Relaxed structures from a DFT study of these cases:
- solid In(C9H19N)(C3HF6O)3 (C9H19N has SMILES CC1(C)CCCC(C)(C)N1, C3HF6O has SMILES [O-]C(C(F)(F)F)C(F)(F)F); molecular crystal, 4 formula units per primitive cell
- gaseous In(C9H19N)(C3HF6O)3 (C9H19N has SMILES CC1(C)CCCC(C)(C)N1, C3HF6O has SMILES [O-]C(C(F)(F)F)C(F)(F)F); 4 formula units per primitive cell

They can include metastable forms, forms that only their symmetry keeps from distorting, and reference structures, such as a clean host or a free molecule. Many lattices were held, and may come from another functional.

The crystal (In(C9H19N)(C3HF6O)3), relaxed in rev-vdW-DF2 with the lattice free:
{"group": "P2_1/c", "cell": {"a": 14.448, "b": 11.305, "c": 17.946, "beta": 115.49}, "sites": [["C", "4e", 0.0059, 0.2026, 0.8254], ["C", "4e", 0.0865, 0.5473, 0.9556], ["C", "4e", 0.1117, 0.1797, 0.897], ["C", "4e", 0.1328, 0.0477, 0.9196], ["C", "4e", 0.1585, 0.1676, 0.1971], ["C", "4e", 0.1919, 0.5324, 0.1548], ["C", "4e", 0.199, 0.5673, 0.9745], ["C", "4e", 0.2209, 0.5108, 0.9062], ["C", "4e", 0.2259, 0.6998, 0.9819], ["C", "4e", 0.2278, 0.7439, 0.5599], ["C", "4e", 0.2332, 0.1278, 0.1614], ["C", "4e", 0.2848, 0.5587, 0.1376], ["C", "4e", 0.3045, 0.6924, 0.1368], ["C", "4e", 0.3106, 0.0341, 0.215], ["C", "4e", 0.3798, 0.0014, 0.7033], ["C", "4e", 0.4409, 0.2033, 0.0257], ["C", "4e", 0.4663, 0.1731, 0.9527], ["C", "4e", 0.4673, 0.741, 0.9011], ["F", "4e", 0.0032, 0.6804, 0.195], ["F", "4e", 0.0081, 0.6406, 0.744], ["F", "4e", 0.0682, 0.5005, 0.4482], ["F", "4e", 0.0726, 0.6751, 0.6551], ["F", "4e", 0.0876, 0.2429, 0.1423], ["F", "4e", 0.106, 0.077, 0.2106], ["F", "4e", 0.1307, 0.5207, 0.3567], ["F", "4e", 0.2071, 0.2278, 0.2695], ["F", "4e", 0.2305, 0.0384, 0.9827], ["F", "4e", 0.2645, 0.5652, 0.7261], ["F", "4e", 0.3701, 0.5003, 0.6767], ["F", "4e", 0.3743, 0.0754, 0.2909], ["F", "4e", 0.3822, 0.6889, 0.3704], ["F", "4e", 0.3852, 0.1173, 0.8925], ["F", "4e", 0.4396, 0.6345, 0.9205], ["F", "4e", 0.4508, 0.5992, 0.5251], ["F", "4e", 0.4872, 0.2289, 0.4187], ["F", "4e", 0.4948, 0.7213, 0.8379], ["H", "4e", 0.0395, 0.5711, 0.8907], ["H", "4e", 0.0605, 0.6018, 0.9936], ["H", "4e", 0.071, 0.0465, 0.4627], ["H", "4e", 0.1246, 0.5862, 0.1176], ["H", "4e", 0.1504, 0.7438, 0.5581], ["H", "4e", 0.1687, 0.2053, 0.8737], ["H", "4e", 0.1699, 0.7443, 0.9259], ["H", "4e", 0.1701, 0.0618, 0.6449], ["H", "4e", 0.1818, 0.5616, 0.8489], ["H", "4e", 0.1848, 0.0835, 0.1021], ["H", "4e", 0.1908, 0.0803, 0.3927], ["H", "4e", 0.2124, 0.552, 0.2201], ["H", "4e", 0.2505, 0.6506, 0.5627], ["H", "4e", 0.3019, 0.7105, 0.9817], ["H", "4e", 0.3033, 0.5087, 0.9218], ["H", "4e", 0.3042, 0.7306, 0.1932], ["H", "4e", 0.343, 0.5153, 0.0553], ["H", "4e", 0.3669, 0.0961, 0.7105], ["H", "4e", 0.3827, 0.7054, 0.1416], ["H", "4e", 0.3994, 0.541, 0.2633], ["H", "4e", 0.426, 0.1174, 0.0486], ["H", "4e", 0.4464, 0.5084, 0.1891], ["In", "4e", 0.257, 0.1897, 0.5471], ["N", "4e", 0.2715, 0.5065, 0.0549], ["O", "4e", 0.1173, 0.2438, 0.965], ["O", "4e", 0.2887, 0.2249, 0.1558], ["O", "4e", 0.3594, 0.2183, 0.4969]]}

A free molecule (18 C, 18 F, 22 H, 1 In, 1 N and 3 O atoms), relaxed in rev-vdW-DF2:
63
pbc="F F F"
H 2.572 0.806 -0.59
H 3.938 1.062 0.504
H 2.867 2.419 0.12
H 1.688 -0.904 2.675
H 3.385 -0.63 2.219
H 2.241 -1.192 0.991
H -1.882 1.443 2.152
H -2.007 1.608 0.373
H -2.178 3.035 1.404
H 1.198 3.492 -0.149
H -0.502 3.993 -0.149
H -0.04 2.499 -0.975
H 2.297 3.77 1.814
H 2.051 3.795 3.558
H 1.939 1.328 3.658
H 3.462 1.821 2.901
H -0.123 4.19 2.361
H -0.16 2.718 3.345
H 0.531 -1.536 -3.109
H -3.136 -0.015 -1.162
H -1.642 -3.17 0.064
H 0.112 0.509 2.031
F 0.486 -3.848 -1.839
F 2.675 -3.801 -1.989
F 1.45 -3.839 -3.813
F 2.691 -1.501 -4.581
F 3.809 -1.322 -2.697
F 2.387 0.245 -3.28
F -1.913 -2.099 -2.192
F -2.01 -1.032 -4.107
F -3.864 -1.588 -3.069
F -2.605 1.733 -3.927
F -4.528 1.087 -3.086
F -3.227 2.443 -1.947
F -3.534 -2.103 2.564
F -3.714 -3.97 1.419
F -3.953 -2.034 0.411
F 0.445 -3.324 1.593
F -1.172 -4.713 2.123
F -0.886 -2.863 3.276
O 1.454 -1.357 -1.212
O -1.214 0.537 -1.848
O -1.365 -1.295 0.999
C 2.89 1.341 0.317
C 2.346 -0.536 1.87
C -1.634 2.086 1.292
C 0.168 3.122 -0.09
C 1.534 -3.333 -2.552
C 2.603 -1.108 -3.283
C -2.605 -1.126 -2.894
C -3.229 1.363 -2.785
C -3.244 -2.694 1.377
C -0.853 -3.396 2.026
C 1.814 3.228 2.645
C 2.369 1.81 2.76
C 0.301 3.176 2.45
C 1.444 -1.794 -2.535
C -2.537 0.181 -2.079
C -1.744 -2.631 1.028
C 2.057 0.931 1.534
C -0.131 2.371 1.211
N 0.56 1.008 1.243
In -0.131 -0.395 -0.37

A free molecule (18 C, 18 F, 22 H, 1 In, 1 N and 3 O atoms), relaxed in rev-vdW-DF2:
63
pbc="F F F"
H 2.782 -0.012 -0.17
H 3.959 0.03 1.151
H 3.327 1.551 0.499
H 2.691 -1.393 2.72
H 1.647 -1.707 1.326
H 0.931 -1.193 2.889
H -1.753 1.957 1.739
H -1.562 2.041 -0.043
H -1.506 3.522 0.924
H 2.062 2.976 -0.1
H 0.581 3.909 -0.377
H 0.734 2.29 -1.075
H 2.895 3.094 2.053
H 2.383 3.314 3.724
H 1.575 0.975 3.86
H 3.283 0.992 3.391
H 0.626 4.179 2.149
H 0.031 2.85 3.156
H 0.473 -1.68 -3.125
H -3.055 0.377 -1.447
H -2.414 -2.752 0.118
H -0.092 0.531 1.948
F 0.65 -4.157 -2.459
F 2.78 -3.806 -2.061
F 1.995 -3.594 -4.103
F 2.587 -0.924 -4.354
F 3.676 -1.16 -2.46
F 2.097 0.355 -2.638
F -2.051 -1.954 -2.176
F -1.879 -1.079 -4.183
F -3.853 -1.282 -3.242
F -4.112 1.435 -3.603
F -2.749 2.724 -2.458
F -2.05 1.746 -4.293
F -3.954 -1.06 2.511
F -4.652 -2.843 1.433
F -4.307 -0.969 0.345
F -0.499 -3.437 1.7
F -2.462 -4.207 2.315
F -1.604 -2.448 3.318
O 1.183 -1.759 -1.133
O -1.025 0.586 -1.995
O -1.627 -0.981 0.953
C 3.057 0.519 0.752
C 1.782 -1.052 2.203
C -1.221 2.46 0.916
C 0.973 2.898 -0.188
C 1.718 -3.375 -2.786
C 2.454 -0.922 -3.004
C -2.557 -0.97 -3.015
C -2.82 1.575 -3.193
C -3.832 -1.762 1.356
C -1.75 -3.067 2.115
C 2.153 2.763 2.799
C 2.271 1.262 3.048
C 0.737 3.1 2.341
C 1.368 -1.9 -2.508
C -2.362 0.391 -2.317
C -2.371 -2.146 1.046
C 1.95 0.417 1.803
C 0.3 2.344 1.071
N 0.596 0.858 1.248
In -0.19 -0.435 -0.414
